Relaxed structures from a DFT study of interstitial Co in In3AlAs4 (P-43m)

They can include metastable forms and reference structures, such as a clean host or a free molecule. Learned potentials proposed many of the starting structures, and made any amorphous part.

A periodic cell (Al6As24CoIn18, charge +1, net moment 2 μB), relaxed in HSE06:
49
Lattice="-5.9727 -5.9727 5.9727 -5.9727 5.9727 5.9727 -5.9727 0 -11.9455" pbc="T T T"
In -8.941 0.024 -8.974
As -10.488 -1.397 -7.415
As -7.372 1.434 -7.419
In -8.942 -2.917 -5.964
Al -11.915 0.028 -5.982
Al -5.943 0.033 -5.964
In -8.927 2.936 -5.964
As -13.33 -1.425 -4.561
As -10.525 -4.489 -4.525
As -7.363 -1.403 -4.538
As -10.5 1.439 -4.518
As -4.517 1.468 -4.538
In -5.936 -2.95 -2.978
In -8.916 0.021 -2.987
In -2.968 0.023 -2.989
In -11.884 3.073 -3.023
In -11.941 -2.908 -2.92
As -13.328 1.462 -1.459
As -16.451 -1.396 -1.419
As -10.457 -1.394 -1.413
As -4.513 -1.399 -1.428
As -7.384 1.45 -1.418
As -10.481 4.569 -1.413
In -8.921 -2.969 0.01
Co -14.822 0.044 0.033
Al -11.886 0.033 0.009
Al -5.945 0.022 0.006
In -8.927 3.005 0.011
As -13.319 -1.445 1.44
As -7.374 -1.405 1.43
As -1.421 -1.401 1.419
As -10.484 1.466 1.446
As -4.513 1.461 1.428
As -7.38 4.579 1.43
In -5.952 -2.951 2.989
In -14.899 0.03 3.018
In -8.918 0.029 2.978
In -5.963 3.003 2.961
In -11.864 -2.988 3.062
As -7.385 -4.51 4.523
As -13.34 1.467 4.54
As -7.369 1.464 4.542
As -10.464 -1.38 4.558
Al -5.98 -5.928 5.972
In -8.93 -2.974 5.967
Al -11.921 0.031 5.975
In -8.937 3.008 5.959
As -10.499 1.477 7.398
In -8.927 0.024 8.883

A periodic cell (Al6As24CoIn18, charge +1, net moment 2 μB), relaxed in HSE06:
49
Lattice="-5.9727 -5.9727 5.9727 -5.9727 5.9727 5.9727 -5.9727 0 -11.9455" pbc="T T T"
As -7.419 1.439 -7.427
In -8.976 -2.917 -5.981
Al -6.003 0.028 -5.964
In -8.991 2.936 -5.981
As -10.562 -4.511 -4.514
As -7.43 -1.397 -4.531
As -10.546 1.434 -4.526
As -4.577 1.464 -4.542
In -11.95 3.064 -3.053
In -5.994 -2.951 -2.989
In -8.977 0.024 -2.972
In -3.028 0.029 -2.978
In -12.007 -2.9 -2.95
As -10.525 -1.401 -1.419
As -4.571 -1.405 -1.43
As -13.365 1.484 -1.447
As -7.433 1.461 -1.428
As -10.56 4.548 -1.412
In -8.982 -2.965 0.014
Co -15.042 0.044 -0.033
Al -11.939 0.044 0.001
Al -6.001 0.022 -0.006
Al -0.059 0.033 -0.009
In -8.988 2.999 0.006
As -13.412 -1.396 1.419
As -7.432 -1.399 1.428
As -1.488 -1.394 1.413
As -4.561 1.45 1.418
As -10.534 1.463 1.449
As -7.455 4.593 1.415
In -6.054 2.985 2.91
In -11.955 -2.97 3.012
In -6.009 -2.95 2.978
In -8.977 0.023 2.989
In -3.03 0.021 2.987
In -14.964 0.024 3.062
As -7.434 -4.507 4.527
As -10.538 -1.394 4.542
As -4.582 -1.403 4.538
As -13.392 1.477 4.547
As -7.428 1.468 4.538
As -4.599 4.527 4.532
In -8.992 -2.968 5.962
Al -11.97 0.031 5.97
Al -6.002 0.033 5.964
In -8.997 3.003 5.962
As -7.437 -1.403 7.386
As -10.551 1.467 7.406
In -8.992 0.031 8.927

A periodic cell (Al6As24CoIn18, charge +1, net moment 2 μB), relaxed in DD-RSH-CAM:
49
Lattice="-5.9727 -5.9727 5.9727 -5.9727 5.9727 5.9727 -5.9727 0 -11.9455" pbc="T T T"
As -7.386 -1.398 -10.526
In -8.94 0.026 -8.976
As -10.488 -1.39 -7.412
As -7.371 1.431 -7.412
In -8.934 -2.902 -5.96
Al -11.915 0.028 -5.98
Al -5.939 0.04 -5.96
In -8.935 2.936 -5.966
As -13.329 -1.424 -4.566
As -10.524 -4.486 -4.527
As -7.351 -1.396 -4.534
As -10.502 1.435 -4.517
As -4.516 1.472 -4.537
In -5.928 -2.95 -2.976
In -8.913 0.023 -2.985
In -2.966 0.029 -2.987
In -11.888 3.066 -3.016
In -11.946 -2.913 -2.921
As -10.456 -1.396 -1.415
As -4.51 -1.397 -1.426
As -13.326 1.456 -1.449
As -7.381 1.451 -1.416
As -10.489 4.573 -1.409
In -8.916 -2.965 0.013
Al -11.885 0.033 0.007
Al -5.941 0.022 0.001
Co -14.821 0.056 0.04
In -8.931 3.007 0.007
As -13.317 -1.432 1.438
As -7.366 -1.4 1.43
As -10.486 1.462 1.442
As -4.515 1.456 1.42
As -7.384 4.584 1.423
In -5.985 2.985 2.944
In -5.948 -2.95 2.993
In -14.898 0.035 3.028
In -8.922 0.024 2.978
In -11.871 -2.981 3.056
As -7.377 -4.513 4.528
As -13.332 1.469 4.546
As -7.374 1.453 4.544
As -10.471 -1.378 4.56
Al -5.968 -5.939 5.964
In -8.931 -2.975 5.963
Al -11.918 0.034 5.979
In -8.931 3.01 5.961
As -10.497 1.477 7.398
In -8.934 0.013 8.884
As -10.505 -1.423 10.503
